Relaxed crystal structures

LaGa (Cmcm), relaxed in r2SCAN:
{"group": "Cmcm", "cell": {"a": 4.599, "b": 11.482, "c": 4.249}, "sites": [["La", "4c", 0, 0.1389, 0.25], ["Ga", "4c", 0, 0.4328, 0.25]]}

LaGaSb2 (C2221), relaxed in r2SCAN:
{"group": "C222_1", "cell": {"a": 4.373, "b": 23.199, "c": 4.409}, "sites": [["La", "4b", 0, 0.1368, 0.25], ["Ga", "4a", 0.1498, 0, 0], ["Sb", "4b", 0, 0.4133, 0.25], ["Sb", "4b", 0, 0.7504, 0.25]]}

La2Ga3 (Cmcm), relaxed in PBEsol:
{"group": "Cmcm", "cell": {"a": 4.407, "b": 26.375, "c": 4.23}, "sites": [["La", "4c", 0, 0.0716, 0.25], ["La", "4c", 0, 0.7964, 0.25], ["Ga", "4c", 0, 0.4765, 0.25], ["Ga", "4c", 0, 0.3829, 0.25], ["Ga", "4c", 0, 0.6701, 0.25]]}

BaLa3Ga6 (Amm2), relaxed in r2SCAN:
{"group": "Amm2", "cell": {"a": 4.302, "b": 4.523, "c": 27.943}, "sites": [["Ba", "2b", 0.5, 0, 0.2071], ["La", "2a", 0, 0, 0.0675], ["La", "2b", 0.5, 0, 0.9338], ["La", "2a", 0, 0, 0.8119], ["Ga", "2b", 0.5, 0, 0.3398], ["Ga", "2a", 0, 0, 0.3905], ["Ga", "2a", 0, 0, 0.4792], ["Ga", "2b", 0.5, 0, 0.5239], ["Ga", "2b", 0.5, 0, 0.6126], ["Ga", "2a", 0, 0, 0.659]]}

SrLa3Ga6 (Amm2), relaxed in r2SCAN:
{"group": "Amm2", "cell": {"a": 4.296, "b": 4.522, "c": 26.945}, "sites": [["Sr", "2b", 0.5, 0, 0.2019], ["La", "2a", 0, 0, 0.0681], ["La", "2b", 0.5, 0, 0.9285], ["La", "2a", 0, 0, 0.8007], ["Ga", "2b", 0.5, 0, 0.3316], ["Ga", "2a", 0, 0, 0.3837], ["Ga", "2a", 0, 0, 0.4757], ["Ga", "2b", 0.5, 0, 0.522], ["Ga", "2b", 0.5, 0, 0.6141], ["Ga", "2a", 0, 0, 0.6648]]}

BaLa3Ga5Si (Amm2), relaxed in r2SCAN:
{"group": "Amm2", "cell": {"a": 4.251, "b": 4.561, "c": 27.465}, "sites": [["Ba", "2b", 0.5, 0, 0.2044], ["La", "2a", 0, 0, 0.0702], ["La", "2b", 0.5, 0, 0.9315], ["La", "2a", 0, 0, 0.8085], ["Ga", "2b", 0.5, 0, 0.3366], ["Ga", "2a", 0, 0, 0.3884], ["Ga", "2a", 0, 0, 0.4789], ["Ga", "2b", 0.5, 0, 0.5233], ["Ga", "2b", 0.5, 0, 0.6126], ["Si", "2a", 0, 0, 0.6596]]}

LaGaSi (I41md), relaxed in r2SCAN:
{"group": "I4_1md", "cell": {"a": 4.336, "c": 14.338}, "sites": [["La", "4a", 0, 0, 0], ["Ga", "4a", 0, 0, 0.583], ["Si", "4a", 0, 0, 0.4156]]}

LaGa2 (I41/amd), relaxed in r2SCAN:
{"group": "I4_1/amd", "origin": 2, "cell": {"a": 4.362, "c": 15.006}, "sites": [["La", "4a", 0, 0.75, 0.125], ["Ga", "8e", 0, 0.25, 0.292]]}

BaLa3Ga5Al (Amm2), relaxed in r2SCAN:
{"group": "Amm2", "cell": {"a": 4.324, "b": 4.531, "c": 28.06}, "sites": [["Ba", "2b", 0.5, 0, 0.2085], ["La", "2a", 0, 0, 0.0659], ["La", "2b", 0.5, 0, 0.9336], ["La", "2a", 0, 0, 0.8122], ["Ga", "2b", 0.5, 0, 0.34], ["Ga", "2a", 0, 0, 0.3904], ["Ga", "2a", 0, 0, 0.4786], ["Ga", "2b", 0.5, 0, 0.523], ["Ga", "2b", 0.5, 0, 0.6113], ["Al", "2a", 0, 0, 0.6575]]}

La2NiGa3 (P6/mmm), relaxed in r2SCAN:
{"group": "P6/mmm", "cell": {"a": 8.558, "c": 4.333}, "sites": [["La", "1a", 0, 0, 0], ["La", "3f", 0.5, 0, 0], ["Ni", "2d", "1/3", "2/3", 0.5], ["Ga", "6m", 0.1709, 0.3418, 0.5]]}

LaGaAl (P-6m2), relaxed in PBEsol:
{"group": "P-6m2", "cell": {"a": 4.344, "c": 4.364}, "sites": [["La", "1a", 0, 0, 0], ["Ga", "1d", "1/3", "2/3", 0.5], ["Al", "1f", "2/3", "1/3", 0.5]]}

SrLa3Ga5Si (Amm2), relaxed in r2SCAN:
{"group": "Amm2", "cell": {"a": 4.239, "b": 4.56, "c": 26.489}, "sites": [["Sr", "2b", 0.5, 0, 0.1995], ["La", "2a", 0, 0, 0.0698], ["La", "2b", 0.5, 0, 0.9258], ["La", "2a", 0, 0, 0.7966], ["Ga", "2b", 0.5, 0, 0.3279], ["Ga", "2a", 0, 0, 0.381], ["Ga", "2a", 0, 0, 0.4747], ["Ga", "2b", 0.5, 0, 0.5209], ["Ga", "2b", 0.5, 0, 0.6136], ["Si", "2a", 0, 0, 0.6647]]}

SrLa3ZnGa5 (Amm2), relaxed in r2SCAN:
{"group": "Amm2", "cell": {"a": 4.303, "b": 4.513, "c": 26.945}, "sites": [["Sr", "2b", 0.5, 0, 0.2019], ["La", "2a", 0, 0, 0.0673], ["La", "2b", 0.5, 0, 0.9293], ["La", "2a", 0, 0, 0.8004], ["Ga", "2b", 0.5, 0, 0.3316], ["Zn", "2a", 0, 0, 0.3829], ["Ga", "2a", 0, 0, 0.4745], ["Ga", "2b", 0.5, 0, 0.5216], ["Ga", "2b", 0.5, 0, 0.6136], ["Ga", "2a", 0, 0, 0.6639]]}

SrLa3Ga4Al2 (Amm2), relaxed in r2SCAN:
{"group": "Amm2", "cell": {"a": 4.32, "b": 4.549, "c": 27.147}, "sites": [["Sr", "2b", 0.5, 0, 0.2025], ["La", "2a", 0, 0, 0.0663], ["La", "2b", 0.5, 0, 0.9293], ["La", "2a", 0, 0, 0.799], ["Ga", "2b", 0.5, 0, 0.3309], ["Al", "2a", 0, 0, 0.3827], ["Ga", "2a", 0, 0, 0.4752], ["Ga", "2b", 0.5, 0, 0.5217], ["Al", "2b", 0.5, 0, 0.6142], ["Ga", "2a", 0, 0, 0.6646]]}

SrLa3Ga4Al2 (Amm2), relaxed in r2SCAN:
{"group": "Amm2", "cell": {"a": 4.304, "b": 4.618, "c": 26.742}, "sites": [["La", "2b", 0.5, 0, 0.203], ["Sr", "2a", 0, 0, 0.0692], ["La", "2b", 0.5, 0, 0.9283], ["La", "2a", 0, 0, 0.7963], ["Ga", "2b", 0.5, 0, 0.3292], ["Al", "2a", 0, 0, 0.3817], ["Ga", "2a", 0, 0, 0.4757], ["Ga", "2b", 0.5, 0, 0.5225], ["Al", "2b", 0.5, 0, 0.6179], ["Ga", "2a", 0, 0, 0.6714]]}

SrLa3Ga4Al2 (Pmmn), relaxed in r2SCAN:
{"group": "Pmmn", "origin": 1, "cell": {"a": 4.323, "b": 4.539, "c": 27.153}, "sites": [["La", "2a", 0, 0, 0.0457], ["Ga", "2a", 0, 0, 0.9211], ["Al", "2b", 0, 0.5, 0.1306], ["La", "2b", 0, 0.5, 0.823], ["Ga", "2b", 0, 0.5, 0.2233], ["Ga", "2a", 0, 0, 0.7304], ["La", "2a", 0, 0, 0.3142], ["Al", "2a", 0, 0, 0.6378], ["Ga", "2b", 0, 0.5, 0.4117], ["Sr", "2b", 0, 0.5, 0.5486]]}
